Relaxed point defects in AgNa3Y4S4Se4 (Cm)

Each is one defect in a periodic cell, named by the atoms that it adds and removes. Nearby atoms may have rearranged, and its site needn't be the most stable one. Unless it was free, the lattice is the bulk crystal's, which may come from another functional.

One S vacancy (Ag4Na12S15Se16Y16, charge +2), loosely relaxed in r2SCAN:
63
Lattice="-4.7317 -8.0865 6.5914 -4.7317 8.0865 6.5914 -9.6103 0 -6.6238" pbc="T T T"
S -9.776 -3.975 -1.712
Se -13.124 -2.012 -1.655
S -9.776 0.003 -1.65
Se -13.114 2.011 -1.662
S -9.776 3.965 -1.712
S -2.504 -0.003 -1.577
Se -13.064 6.083 -1.59
Y -10.616 -5.852 -0.183
Y -3.596 -2.056 0.041
Y -10.774 -1.977 -0.022
Na -7.171 -0.003 -0.01
Y -10.769 1.975 -0.009
Y -3.597 2.056 0.03
Ag -6.825 -4.028 0.242
Ag -14.007 0.008 0.217
Ag -6.807 4.016 0.212
S -11.713 -4.089 1.557
Se -8.403 -2.061 1.602
Se -1.205 -2.002 1.643
S -11.729 -0.007 1.636
S -4.551 0.004 1.591
Se -1.215 1.996 1.648
Se -8.394 2.062 1.597
S -11.714 4.094 1.555
Se -8.453 6.101 1.617
Na -13.104 -2.05 3.25
Na -13.101 2.046 3.248
Na -5.905 -6.017 3.295
Y -9.533 -4.056 3.283
Y -2.391 -4.024 3.282
Na -5.968 -1.978 3.323
Y -16.71 -0.009 3.278
Y -9.512 0.013 3.294
Y -2.382 -0.012 3.309
Na -5.972 1.98 3.33
Y -9.533 4.041 3.282
Y -2.388 4.041 3.277
Na -5.9 6.012 3.291
Na -13.178 -5.942 3.365
Na -13.173 5.933 3.367
Se -10.672 -6.116 4.882
Se -10.686 -2.054 4.939
Se -10.693 2.058 4.945
Se -10.661 6.116 4.878
S -7.359 -4.051 4.986
S -7.381 -0.007 4.96
Se -17.794 2.002 4.993
S -7.358 4.058 4.987
S -14.559 0.002 5.069
Y -15.346 -2.236 6.401
Na -4.742 -4.038 6.598
Y -8.313 -1.998 6.586
Na -11.889 -0.003 6.571
Y -8.317 1.995 6.573
Na -4.741 4.031 6.597
S -9.301 -4.046 8.231
Se -5.961 -2.002 8.245
S -9.298 0.003 8.227
Se -13.18 1.984 8.201
Se -5.968 2 8.249
S -9.301 4.035 8.228
Y -13.98 0.007 10.041
Ag -9.756 -0.011 12.942

One S vacancy (Ag4Na12S15Se16Y16, charge +1, atomic moments summing to 0.4 μB), loosely relaxed in r2SCAN:
63
Lattice="-4.7317 -8.0865 6.5914 -4.7317 8.0865 6.5914 -9.6103 0 -6.6238" pbc="T T T"
Y -11.968 -4.049 -3.308
Y -11.978 -0.002 -3.319
Y -11.97 4.05 -3.315
S -9.79 -4.035 -1.657
Se -13.113 -2.008 -1.66
Se -13.112 2.008 -1.661
S -9.795 4.028 -1.663
S -9.783 0 -1.632
S -2.596 0.005 -1.646
Na -14.339 -4.04 -0.031
Y -10.761 -2.024 -0.018
Y -3.591 -2.031 0.004
Na -7.168 -0.001 -0.018
Y -10.76 2.021 -0.015
Y -3.591 2.032 0.002
Na -14.338 4.04 -0.031
Ag -6.795 -4.024 0.249
Ag -13.983 0.009 0.223
Se -8.394 -6.053 1.606
S -11.721 -4.078 1.591
Se -8.39 -2.048 1.607
Se -1.214 -2.005 1.645
S -11.707 -0.004 1.626
S -4.547 0.001 1.597
Se -8.388 2.049 1.605
Se -1.218 2.003 1.642
S -11.719 4.078 1.59
Se -8.391 6.049 1.607
Na -13.167 -5.975 3.344
Na -5.922 -6.036 3.288
Y -9.526 -4.044 3.283
Na -13.117 -2.035 3.279
Na -5.959 -1.984 3.327
Y -16.701 -0.001 3.275
Y -9.505 0.005 3.293
Na -13.111 2.03 3.283
Na -5.964 1.984 3.329
Y -9.524 4.04 3.283
Na -5.917 6.031 3.282
Na -13.167 5.967 3.352
Se -10.675 -6.089 4.892
Se -10.673 -2.043 4.939
Se -10.672 2.047 4.942
Se -10.67 6.086 4.895
S -7.35 -4.048 4.986
Se -17.818 -1.988 4.981
S -14.526 -0.001 5.005
S -7.369 -0.003 4.963
Se -17.82 1.989 4.977
S -7.345 4.051 4.988
Y -15.409 -2.117 6.499
Y -15.415 2.113 6.499
Y -8.311 -2.002 6.584
Na -11.894 0 6.571
Y -8.307 2.002 6.58
Ag -11.508 -4.084 6.792
S -9.276 -4.047 8.233
Se -5.957 -2.002 8.235
S -9.288 0.003 8.215
Se -5.956 2.001 8.237
S -9.27 4.046 8.232
Y -14.142 -0.003 9.901
Ag -9.84 -0.018 12.887

One S vacancy (Ag4Na12S15Se16Y16, charge -1, atomic moments summing to 0.5 μB), loosely relaxed in r2SCAN:
63
Lattice="-4.7317 -8.0865 6.5914 -4.7317 8.0865 6.5914 -9.6103 0 -6.6238" pbc="T T T"
Y -4.887 -0.031 -3.331
S -9.812 -4.015 -1.698
S -9.801 -0.005 -1.681
S -2.751 -0.008 -1.703
S -9.811 4.013 -1.693
Y -10.793 -2.007 -0.071
Y -10.784 2.007 -0.074
Y -10.726 5.96 -0.11
Na -7.208 0.008 -0.045
Y -3.589 1.993 -0.035
Ag -14.001 0.052 0.202
Ag -6.868 -4.021 0.293
Ag -12.229 -8.071 1.418
S -11.771 3.996 1.549
Se -8.46 -6.079 1.601
S -11.742 -4.016 1.553
Se -8.419 -2.044 1.581
Se -1.258 -1.995 1.6
S -11.732 0 1.6
S -4.604 -0.007 1.577
Se -8.435 2.042 1.594
Se -1.246 1.986 1.604
Se -8.421 6.042 1.589
Y -9.573 -4.043 3.248
Na -13.147 -2.023 3.236
Y -2.378 -0.003 3.243
Na -13.147 2.023 3.243
Y -9.598 4.054 3.245
Na -13.188 -5.905 3.327
Y -2.391 -4.034 3.271
Na -5.989 -1.994 3.303
Y -9.546 0 3.267
Na -5.985 1.997 3.287
Y -2.384 4.027 3.266
Na -13.193 5.906 3.314
Na -5.972 6.094 3.339
Se -10.718 -6.048 4.908
S -7.388 -4.05 4.947
Se -17.831 -2.005 4.923
Se -10.712 -2.036 4.905
Se -3.548 -1.995 4.94
S -7.413 -0.003 4.934
Se -17.833 2.004 4.907
Se -10.717 2.039 4.918
Se -3.539 1.996 4.928
S -7.402 4.028 4.943
Se -10.734 6.036 4.926
S -14.534 -0.011 4.958
Na -11.945 0.002 6.546
Y -15.456 2.124 6.452
Na -4.734 -4.083 6.584
Y -8.349 -2.016 6.553
Y -8.349 2.003 6.56
Na -4.756 4.062 6.569
Y -8.335 6.074 6.551
Ag -11.566 -3.939 6.834
S -9.308 -4.043 8.195
Se -5.991 -2 8.191
S -9.329 -0.011 8.181
Se -5.984 1.988 8.186
S -9.313 4.03 8.197
Y -7.133 0.002 9.896
Na -10.704 1.971 9.915

One Se vacancy (Ag4Na12S16Se15Y16, charge +2), loosely relaxed in r2SCAN:
63
Lattice="-4.7317 -8.0865 6.5914 -4.7317 8.0865 6.5914 -9.6103 0 -6.6238" pbc="T T T"
Y -11.839 -0.135 -3.505
S -9.848 -4.025 -1.671
Se -13.118 -1.869 -1.702
S -9.861 0.068 -1.661
S -9.921 3.979 -1.681
Se -13.124 6.005 -1.719
S -2.652 -0.005 -1.633
Y -10.766 -6.049 -0.037
Y -10.76 -2.02 -0.041
Na -7.125 -0.007 0.007
Y -10.776 6.057 -0.039
Y -10.517 2.041 0.089
Ag -13.966 -8.067 0.207
Ag -6.804 -4.041 0.277
Ag -13.983 -0.117 0.488
S -11.735 3.986 1.539
Se -8.413 -6.043 1.595
S -11.763 -4.021 1.565
Se -8.411 -2.026 1.598
S -11.677 0.07 1.577
Se -1.246 2.02 1.648
Se -8.416 6.02 1.587
S -4.507 0.02 1.654
Se -8.317 2.049 1.661
Y -9.554 -4.046 3.25
Na -5.987 -6.092 3.299
Na -13.119 -6.042 3.279
Na -13.12 -2.052 3.309
Na -5.974 -2.002 3.304
Y -9.516 -0.014 3.32
Na -6.022 1.967 3.276
Na -13.131 2.062 3.318
Y -16.709 4.029 3.274
Y -9.545 4.064 3.306
Na -13.101 6.006 3.293
Se -10.695 -6.043 4.937
Se -10.717 -2.037 4.923
S -14.56 -0.013 4.932
Se -17.881 2.016 4.915
Se -10.685 2.041 4.933
Se -10.694 6.052 4.94
S -7.379 -4.031 4.97
S -7.365 0.002 4.964
S -7.334 4.025 4.969
Y -8.33 -6.072 6.545
Na -4.735 -4.013 6.527
Y -8.384 -2.002 6.53
Y -8.342 6.06 6.538
Na -11.933 0.004 6.564
Y -8.349 2.01 6.575
Na -4.737 4.05 6.599
Ag -11.456 -3.978 6.829
Se -5.959 -1.961 8.153
S -16.461 -0.014 8.195
S -9.305 -0.007 8.192
Se -5.927 1.992 8.167
S -9.261 4.051 8.228
Se -5.912 6.031 8.155
S -9.251 -4.076 8.285
Y -6.99 -3.893 9.729
Na -10.718 -1.977 9.898
Y -14.255 0.003 9.865
Y -7.136 0.04 9.887

One Se vacancy (Ag4Na12S16Se15Y16, charge +1, atomic moments summing to 0.4 μB), relaxed in r2SCAN:
63
Lattice="-4.7317 -8.0865 6.5914 -4.7317 8.0865 6.5914 -9.6103 0 -6.6238" pbc="T T T"
Y -11.921 -0.028 -3.392
Y -11.963 -4.022 -3.329
S -9.833 -4.034 -1.666
Se -13.128 -1.911 -1.68
S -9.816 0.028 -1.654
S -9.839 4.014 -1.667
Se -13.122 6.02 -1.695
S -2.651 -0.002 -1.638
Y -10.764 -6.053 -0.04
Y -10.757 -2.024 -0.046
Na -7.137 -0.001 -0.002
Y -10.656 2.032 -0.003
Ag -13.955 -8.052 0.207
Ag -6.802 -4.033 0.261
Ag -14.004 -0.079 0.42
S -11.749 4.01 1.542
Se -8.406 -6.041 1.594
S -11.748 -4.029 1.567
Se -8.405 -2.033 1.599
Se -1.21 -1.997 1.603
S -11.701 0.038 1.58
S -4.544 0.026 1.64
Se -1.222 2.006 1.615
Se -8.376 2.053 1.606
Se -8.407 6.032 1.596
Y -16.637 -4.005 3.209
Na -5.978 -6.089 3.305
Na -13.119 -6.048 3.28
Y -9.55 -4.047 3.256
Na -13.128 -2.057 3.304
Na -5.971 -1.995 3.31
Y -9.516 0.007 3.285
Na -5.987 1.979 3.306
Na -13.137 2.061 3.305
Y -9.545 4.047 3.275
Na -13.115 6.017 3.288
Se -10.685 -6.044 4.934
Se -10.688 -2.027 4.921
S -14.547 -0.004 4.935
Se -17.856 2.014 4.895
Se -10.685 2.041 4.926
Se -10.679 6.052 4.931
S -7.373 -4.034 4.966
S -7.374 0.001 4.956
S -7.346 4.035 4.964
Na -4.74 -4.024 6.541
Y -15.495 -2.034 6.545
Y -8.323 -6.072 6.557
Y -8.345 -2.014 6.565
Na -11.925 0.001 6.558
Y -8.341 2.013 6.567
Na -4.719 4.019 6.573
Y -8.32 6.076 6.565
Ag -11.469 -3.978 6.817
Se -5.958 -2.012 8.2
S -16.445 -0.012 8.195
S -9.301 -0.002 8.19
Se -5.939 1.991 8.176
S -9.263 4.049 8.223
S -9.258 -4.073 8.268
Na -10.705 -1.985 9.906
Y -14.253 0.007 9.866
Y -7.118 -0.003 9.876

One Na vacancy (Ag4Na11S16Se16Y16, charge -1), loosely relaxed in r2SCAN:
63
Lattice="-4.7317 -8.0865 6.5914 -4.7317 8.0865 6.5914 -9.6103 0 -6.6238" pbc="T T T"
S -9.808 -4.035 -1.671
Se -13.113 -2.001 -1.685
Se -13.119 2.001 -1.679
S -9.805 4.034 -1.672
S -9.792 -0.004 -1.645
S -2.623 0 -1.644
Y -10.753 -2.038 -0.037
Na -7.173 0.001 -0.025
Y -10.756 2.036 -0.045
Ag -14.006 0.008 0.26
Se -8.389 -6.041 1.598
S -11.731 -4.048 1.567
Se -8.4 -2.034 1.597
Se -1.227 -1.997 1.619
S -11.711 0 1.598
S -4.557 -0.005 1.594
Se -8.407 2.032 1.605
Se -1.218 1.995 1.613
S -11.732 4.042 1.567
Se -8.386 6.036 1.588
Na -13.113 -6.04 3.289
Y -16.685 -4.052 3.262
Y -9.535 -4.036 3.264
Na -13.116 -2.017 3.327
Na -5.974 -1.998 3.311
Y -9.552 -0.008 3.327
Y -2.365 0.008 3.281
Na -13.125 2.01 3.341
Na -5.97 1.992 3.311
Y -16.687 4.036 3.26
Y -9.535 4.056 3.263
Na -13.11 6.041 3.282
Se -10.661 -6.061 4.921
Se -17.84 -2.017 4.908
Se -10.683 -2.047 4.93
S -14.565 -0.004 4.91
Se -17.845 2.021 4.915
Se -10.676 2.052 4.926
Se -10.667 6.061 4.926
S -7.347 -4.048 4.969
S -7.373 0.002 4.952
S -7.35 4.036 4.97
Y -15.439 -2.016 6.545
Y -15.444 2.011 6.538
Y -8.317 6.073 6.547
Y -8.313 -6.076 6.559
Na -4.735 -4.04 6.582
Y -8.364 -1.995 6.558
Y -8.361 1.992 6.574
Na -4.733 4.045 6.582
Ag -11.538 -3.973 6.839
Ag -18.693 0.01 6.802
Ag -11.558 3.979 6.849
S -9.264 -4.055 8.218
Se -5.965 -2.013 8.209
S -16.429 -0.003 8.194
S -9.25 -0.007 8.215
Se -5.956 2.011 8.202
S -9.267 4.058 8.216
Y -14.204 -0.011 9.824
Na -10.69 -1.983 9.853
Y -7.1 0.01 9.872
Na -10.686 1.963 9.859

One Ag vacancy (Ag3Na12S16Se16Y16, charge -1), loosely relaxed in r2SCAN:
63
Lattice="-4.7317 -8.0865 6.5914 -4.7317 8.0865 6.5914 -9.6103 0 -6.6238" pbc="T T T"
Na -8.411 2.011 -3.347
Y -11.956 4.036 -3.319
S -9.801 -4.034 -1.65
Se -13.122 -2.004 -1.662
Se -13.127 2.006 -1.657
S -9.801 4.038 -1.65
S -9.794 -0.006 -1.636
S -2.666 0.002 -1.639
Y -10.76 2.037 -0.053
Y -10.757 -2.041 -0.04
Y -3.57 -2.002 -0.018
Na -7.175 0.003 -0.028
Y -3.569 1.997 -0.007
Ag -13.976 0.006 0.243
Ag -6.822 4.049 0.243
Ag -6.824 -4.043 0.25
Se -8.388 -6.038 1.611
S -11.728 -4.048 1.586
Se -8.394 -2.039 1.604
Se -1.263 -2.002 1.643
S -11.699 0.001 1.615
S -4.585 -0.005 1.606
Se -8.404 2.037 1.614
Se -1.254 2 1.635
S -11.73 4.04 1.583
Se -8.382 6.035 1.602
Na -13.138 6.078 3.235
Y -9.539 -4.037 3.27
Na -13.136 -2.056 3.293
Na -5.956 -2.005 3.313
Y -16.712 0.009 3.277
Y -9.516 -0.011 3.285
Y -2.365 0.007 3.27
Na -5.952 2.001 3.311
Na -13.141 2.056 3.297
Y -16.689 4.033 3.273
Y -9.54 4.059 3.27
Na -5.941 6.097 3.343
Y -9.521 8.077 3.278
Se -10.68 -6.044 4.924
Se -17.816 -2.005 4.903
Se -10.679 -2.035 4.929
S -14.493 -0.004 4.937
S -7.374 0.002 4.947
Se -17.824 2.002 4.911
Se -10.671 2.036 4.92
Se -10.688 6.046 4.931
S -7.356 -4.049 4.969
S -7.359 4.035 4.968
Y -15.506 2.009 6.543
Na -4.737 -4.092 6.583
Y -15.503 -2.008 6.553
Y -8.319 -2.011 6.566
Na -11.904 0.002 6.568
Y -8.315 2.009 6.578
Na -4.733 4.094 6.589
S -9.283 -4.031 8.213
Se -5.959 -2.002 8.204
S -16.384 0.003 8.202
S -9.297 -0.006 8.189
Se -5.953 1.997 8.196
S -9.284 4.034 8.212
Na -10.67 1.973 9.933

One Y vacancy (Ag4Na12S16Se16Y15, charge -3), loosely relaxed in r2SCAN:
63
Lattice="-4.7317 -8.0865 6.5914 -4.7317 8.0865 6.5914 -9.6103 0 -6.6238" pbc="T T T"
Y -11.955 -4.034 -3.311
Na -8.308 -1.942 -3.302
Na -8.306 1.933 -3.311
Se -13.128 2.003 -1.652
S -9.84 -4.041 -1.635
Se -13.137 -2.007 -1.642
S -9.807 0 -1.611
S -9.84 4.028 -1.633
S -2.332 -0.005 -1.412
Y -3.582 -1.967 -0.061
Na -7.134 -0.005 -0.078
Y -3.584 1.967 -0.071
Na -14.338 -4.107 -0.026
Y -10.748 -2.051 -0.013
Y -10.746 2.046 -0.003
Na -14.339 4.094 -0.024
Ag -14.003 0.007 0.244
Se -8.337 -5.908 1.487
Se -8.339 5.9 1.487
S -11.751 -4.05 1.606
Se -8.423 -2.014 1.627
S -11.73 -0.007 1.624
S -4.568 0.004 1.626
Se -8.417 2.012 1.619
S -11.75 4.053 1.605
Se -1.227 -2.027 1.703
Se -1.238 2.019 1.706
Y -9.525 -4.146 3.277
Y -16.686 -4.036 3.28
Na -5.955 -2.03 3.275
Y -16.701 -0.011 3.27
Y -9.495 0.009 3.269
Y -2.368 -0.013 3.298
Na -5.963 2.031 3.277
Na -13.116 2.086 3.344
Y -9.523 4.13 3.275
Na -13.119 -2.086 3.351
Se -17.831 -2.028 4.873
Se -10.623 -1.994 4.906
S -14.496 0.002 4.931
Se -17.827 2.025 4.863
Se -10.631 1.996 4.911
Se -10.677 -5.991 5.009
S -7.316 -4.044 4.97
S -7.339 -0.006 4.964
S -7.316 4.049 4.97
Se -10.675 5.98 5.01
Y -15.479 -1.967 6.628
Y -8.312 -2.03 6.573
Na -11.946 -0.003 6.639
Y -15.478 1.961 6.64
Y -8.317 2.03 6.562
Ag -11.521 -4.028 6.714
Ag -11.53 4.037 6.73
S -16.72 -0.005 7.98
S -9.229 -4.045 8.219
Se -5.934 -2.003 8.21
S -9.276 0.003 8.182
Se -5.943 1.997 8.216
S -9.23 4.029 8.222
Na -10.775 -1.929 9.887
Na -10.779 1.929 9.893
Ag -9.474 -0.002 13.16

One Y vacancy (Ag4Na12S16Se16Y15, charge -2, atomic moments summing to 0.8 μB), loosely relaxed in r2SCAN:
63
Lattice="-4.7317 -8.0865 6.5914 -4.7317 8.0865 6.5914 -9.6103 0 -6.6238" pbc="T T T"
Se -10.822 -2.032 -4.916
Y -11.966 -4.037 -3.319
Na -8.308 -1.953 -3.311
Y -11.974 -0.009 -3.327
Na -8.31 1.932 -3.307
Se -13.119 2.002 -1.65
S -9.825 -4.048 -1.64
Se -13.129 -2.005 -1.643
S -9.804 -0.006 -1.605
S -9.825 4.032 -1.641
S -2.308 -0.007 -1.407
Na -7.13 -0.002 -0.073
Y -10.773 -6.115 0.027
Na -14.336 -4.098 -0.027
Y -10.761 -2.059 -0.021
Y -3.542 -1.964 -0.034
Y -3.561 1.967 -0.047
Y -10.747 2.053 -0.015
Na -14.33 4.092 -0.03
Ag -13.972 0.011 0.257
Se -8.329 -5.923 1.499
Se -8.326 5.926 1.497
S -11.746 -4.051 1.614
Se -8.402 -2.041 1.624
S -11.702 -0.009 1.63
S -4.564 0.002 1.628
Se -8.404 2.013 1.627
S -11.735 4.051 1.61
Se -1.225 2.024 1.704
Y -9.533 -4.137 3.292
Y -16.687 -4.034 3.276
Na -13.125 -2.074 3.339
Na -5.944 -2.03 3.286
Y -16.691 -0.01 3.264
Y -9.502 0.009 3.289
Na -5.95 2.033 3.289
Na -13.117 2.066 3.326
Y -9.502 4.125 3.262
Se -17.828 -2.021 4.873
Se -10.634 -2.014 4.915
S -14.495 0.004 4.944
S -7.351 -0.001 4.949
Se -17.831 2.021 4.863
Se -10.645 2.045 4.931
Se -10.684 -5.974 5.033
S -7.32 -4.049 4.97
S -7.313 4.055 4.971
Se -10.689 5.934 5.056
Y -15.486 -1.982 6.609
Y -8.298 -2.024 6.575
Na -11.927 -0.002 6.63
Y -8.294 2.029 6.572
Ag -4.756 8.078 6.573
Ag -11.637 -4.04 6.695
Ag -11.754 4.052 6.663
S -16.738 -0.006 7.961
S -9.235 -4.043 8.206
Se -5.927 -2.002 8.206
S -9.264 0.005 8.181
Se -5.93 2.002 8.216
S -9.246 4.035 8.199
Na -10.741 -1.933 9.881
Na -10.743 1.936 9.895

One interstitial S atom (Ag4Na12S17Se16Y16, charge -2), loosely relaxed in r2SCAN:
65
Lattice="-4.7317 -8.0865 6.5914 -4.7317 8.0865 6.5914 -9.6103 0 -6.6238" pbc="T T T"
Ag -9.276 0.007 -6.376
Na -8.487 -2.058 -3.254
Y -4.815 0.01 -3.297
Na -8.481 2.058 -3.257
S -9.861 -4.006 -1.556
S -9.906 0.001 -1.598
S -2.672 -0.006 -1.647
S -9.865 3.996 -1.555
Ag -13.551 0 -0.066
Y -10.783 -6.069 -0.038
Y -10.875 -2.05 -0.005
Na -7.237 0 0.001
Y -10.874 2.051 0.003
Ag -6.87 -4.02 0.296
Ag -6.873 4.044 0.322
Se -8.42 -6.064 1.616
S -11.767 -4.091 1.633
Se -8.504 -2.068 1.557
S -4.631 0.002 1.568
Se -8.503 2.066 1.552
S -11.769 4.096 1.634
Se -8.429 6.063 1.622
Se -1.3 -1.922 1.656
S -11.812 -0.003 1.666
Se -1.301 1.918 1.659
Se -15.394 -2.471 1.84
Se -15.394 2.467 1.835
Y -16.458 -0.007 3.002
Na -6.023 -2.04 3.172
Na -6.027 2.041 3.177
Y -9.543 -4.051 3.288
Y -9.69 0.004 3.277
Y -2.484 -0.005 3.326
Y -9.546 4.036 3.288
Y -2.465 -4 3.369
Na -13.089 -2.136 3.445
Na -13.083 2.134 3.445
Y -2.466 4.003 3.374
S -7.472 0.003 4.456
Se -10.709 -6.053 4.942
S -7.312 -4.082 4.927
Se -17.823 -1.902 4.873
Se -17.816 1.901 4.871
S -7.316 4.086 4.925
Se -10.706 6.057 4.935
Se -10.624 -2.075 4.997
Se -3.632 -2.052 4.96
S -14.458 0.001 4.984
Se -3.632 2.048 4.96
Se -10.629 2.074 5.003
Y -15.52 -2.019 6.547
Y -8.052 -1.91 6.539
Y -8.054 1.905 6.534
Y -8.332 -6.062 6.564
Na -4.741 -4.224 6.564
Na -11.813 -0.003 6.63
Na -4.745 4.221 6.561
Y -8.331 6.058 6.572
S -6.318 -0.003 7.048
S -9.272 -4.021 8.162
S -16.468 -0.006 8.227
S -9.325 -0.002 8.182
S -9.273 4.01 8.16
Na -10.645 -1.947 9.834
Na -10.644 1.943 9.836

One interstitial S atom (Ag4Na12S17Se16Y16, charge -1, atomic moments summing to 0.7 μB), loosely relaxed in r2SCAN:
65
Lattice="-4.7317 -8.0865 6.5914 -4.7317 8.0865 6.5914 -9.6103 0 -6.6238" pbc="T T T"
Ag -9.278 0.006 -6.355
Na -8.462 -2.055 -3.261
Y -4.817 0.011 -3.293
Na -8.453 2.045 -3.267
S -9.848 -4.023 -1.573
S -9.879 -0.004 -1.605
S -2.672 -0.006 -1.639
S -9.844 4.005 -1.577
Ag -13.523 -0.033 -0.063
Y -10.786 -6.075 -0.03
Y -10.845 -2.057 -0.013
Y -3.594 -2.007 -0.018
Na -7.221 -0.01 -0.016
Y -10.826 2.049 -0.008
Ag -6.883 -4.026 0.293
Ag -6.87 4.037 0.339
Se -8.42 -6.059 1.618
S -11.764 -4.079 1.626
Se -8.489 -2.064 1.57
S -4.61 0.002 1.584
Se -8.472 2.039 1.584
S -11.76 4.075 1.619
Se -8.426 6.057 1.622
Se -1.277 -1.97 1.653
S -11.792 -0.011 1.668
Se -1.277 1.94 1.651
Se -15.442 -2.316 1.774
Se -15.408 2.328 1.864
Na -5.997 -2.091 3.165
Na -6.001 2.028 3.221
Y -9.547 -4.053 3.295
Y -9.683 -0.007 3.27
Y -2.442 -0.01 3.308
Y -9.548 4.039 3.273
Y -2.418 4.027 3.348
Y -2.443 -4.006 3.373
Na -13.107 -2.129 3.422
Na -13.084 2.114 3.452
S -7.465 -0.102 4.508
Se -10.707 -6.05 4.95
Se -3.606 -2.062 4.95
Se -17.836 -1.927 4.883
Se -17.832 1.914 4.882
Se -3.568 2.049 4.942
S -7.334 4.066 4.948
Se -10.696 6.045 4.939
S -7.326 -4.06 4.954
Se -10.636 -2.068 4.999
S -14.497 -0.002 4.969
Se -10.656 2.065 4.983
Y -15.519 -2.016 6.546
Y -8.335 -6.057 6.569
Na -4.736 -4.186 6.586
Y -8.109 -1.908 6.559
Na -11.837 -0.005 6.623
Y -8.227 2.004 6.552
Na -4.739 4.154 6.573
S -6.337 0.251 6.801
S -9.263 -4.013 8.176
S -16.468 -0.011 8.228
S -9.338 0.004 8.195
S -9.283 4.022 8.184
Y -6.943 -0.009 9.673
Na -10.663 -1.971 9.864
Na -10.684 1.954 9.887

One interstitial Se atom (Ag4Na12S16Se17Y16, charge -2), loosely relaxed in r2SCAN:
65
Lattice="-4.7317 -8.0865 6.5914 -4.7317 8.0865 6.5914 -9.6103 0 -6.6238" pbc="T T T"
Y -11.734 0.054 -3.54
Y -4.965 0.062 -3.285
Na -8.351 -2.065 -3.139
Se -13.093 -1.836 -1.688
Se -13.084 1.966 -1.691
Se -5.901 -2.022 -1.576
S -9.721 0.062 -1.591
S -9.839 4.133 -1.551
S -9.85 -4.021 -1.543
Y -10.839 -5.968 0.012
Y -10.778 -1.96 -0.026
Y -10.771 2.082 -0.024
Y -10.835 6.091 0.001
Na -7.073 0.066 0.053
Ag -6.882 -4.003 0.337
Ag -14.011 0.098 0.254
Se -1.478 0.047 0.411
Se -8.49 -5.959 1.577
S -11.76 -3.938 1.643
Se -8.419 -1.959 1.64
S -11.724 0.058 1.649
S -4.577 0.054 1.606
Se -8.411 2.083 1.637
S -11.753 4.064 1.642
Se -8.486 6.081 1.582
S -11.781 -8.028 1.688
Se -15.394 -5.556 1.853
Se -15.391 5.671 1.874
Na -6.015 -5.989 3.2
Y -9.542 -3.984 3.3
Na -13.199 -1.997 3.336
Na -5.916 -1.887 3.28
Y -9.539 0.069 3.312
Na -5.904 2.006 3.269
Na -13.198 2.129 3.344
Y -9.536 4.097 3.3
Na -13.081 -5.897 3.444
Y -2.469 -4.009 3.394
Y -2.462 4.14 3.385
S -7.313 -3.939 4.944
S -7.307 4.064 4.944
Se -3.606 -5.965 4.959
Se -10.637 -5.942 5.017
Se -10.7 -1.966 4.951
S -14.6 0.064 5
S -7.395 0.056 4.963
Se -10.698 2.094 4.956
Se -3.602 6.085 4.959
Y -8.084 -6.093 6.549
Ag -18.094 0.064 6.458
Na -4.748 -3.82 6.568
Y -8.327 -1.963 6.59
Na -11.958 0.067 6.613
Y -8.324 2.08 6.583
Na -4.731 3.954 6.584
Y -8.088 6.199 6.556
Ag -11.601 -3.936 6.894
S -9.279 -4.007 8.18
S -9.345 0.064 8.184
S -9.277 4.12 8.183
Se -6.017 -1.869 8.253
Se -6.022 1.993 8.262
Na -10.744 -1.966 9.798
Y -7.181 0.054 9.922
S -12.217 0.076 11.054

One interstitial Se atom (Ag4Na12S16Se17Y16, charge -1, atomic moments summing to 0.7 μB), loosely relaxed in r2SCAN:
65
Lattice="-4.7317 -8.0865 6.5914 -4.7317 8.0865 6.5914 -9.6103 0 -6.6238" pbc="T T T"
Y -11.823 0.06 -3.507
Y -12.016 -3.99 -3.259
Y -4.954 0.046 -3.301
Na -8.37 -2.059 -3.164
Y -12.041 4.141 -3.227
Se -13.146 -5.965 -1.683
Se -13.102 -1.863 -1.688
Se -13.1 1.981 -1.686
S -9.823 -4.005 -1.568
Se -5.914 -2.017 -1.574
S -9.758 0.059 -1.602
S -9.83 4.121 -1.553
Y -10.791 -5.969 -0.005
Na -14.339 -3.893 -0.033
Y -10.782 -1.955 -0.028
Y -3.398 -1.866 -0.032
Na -7.134 0.043 0.036
Y -10.779 2.073 -0.011
Na -14.34 3.986 -0.023
Y -10.818 6.088 0
Se -1.533 0.326 0.152
Ag -14.003 0.079 0.279
Ag -6.889 4.124 0.306
Ag -6.875 -3.993 0.384
Se -8.457 -5.987 1.606
S -11.747 -3.959 1.63
Se -8.421 -1.967 1.643
S -4.601 0.071 1.612
Se -8.413 2.085 1.636
S -11.761 4.074 1.636
Se -8.478 6.075 1.583
S -11.773 -8.027 1.69
S -11.726 0.049 1.657
Se -15.443 5.838 1.798
Se -15.393 -5.685 1.907
Na -5.991 -6.008 3.253
Y -9.539 -3.984 3.286
Na -13.17 -2.006 3.345
Na -5.924 -1.893 3.289
Y -9.542 0.072 3.317
Na -5.944 2.017 3.312
Na -13.164 2.109 3.337
Y -9.544 4.094 3.306
Na -13.08 -5.918 3.471
Se -10.665 -5.959 4.999
S -7.333 -3.963 4.969
Se -10.682 -1.981 4.959
S -14.576 0.054 4.997
S -7.39 0.062 4.966
Se -10.695 2.095 4.969
S -7.322 4.084 4.963
Se -3.586 6.087 4.95
Ag -18.1 0.034 6.486
Y -8.282 -5.978 6.583
Y -8.307 -1.935 6.587
Na -11.93 0.044 6.606
Y -8.323 2.094 6.587
S -9.282 -3.984 8.21
S -9.316 0.065 8.195
S -9.256 4.137 8.194
Se -5.987 -1.914 8.255
Se -5.99 2.018 8.251
Na -10.714 -2.036 9.766
Y -7.137 0.058 9.906
S -12.186 -0.082 11.062
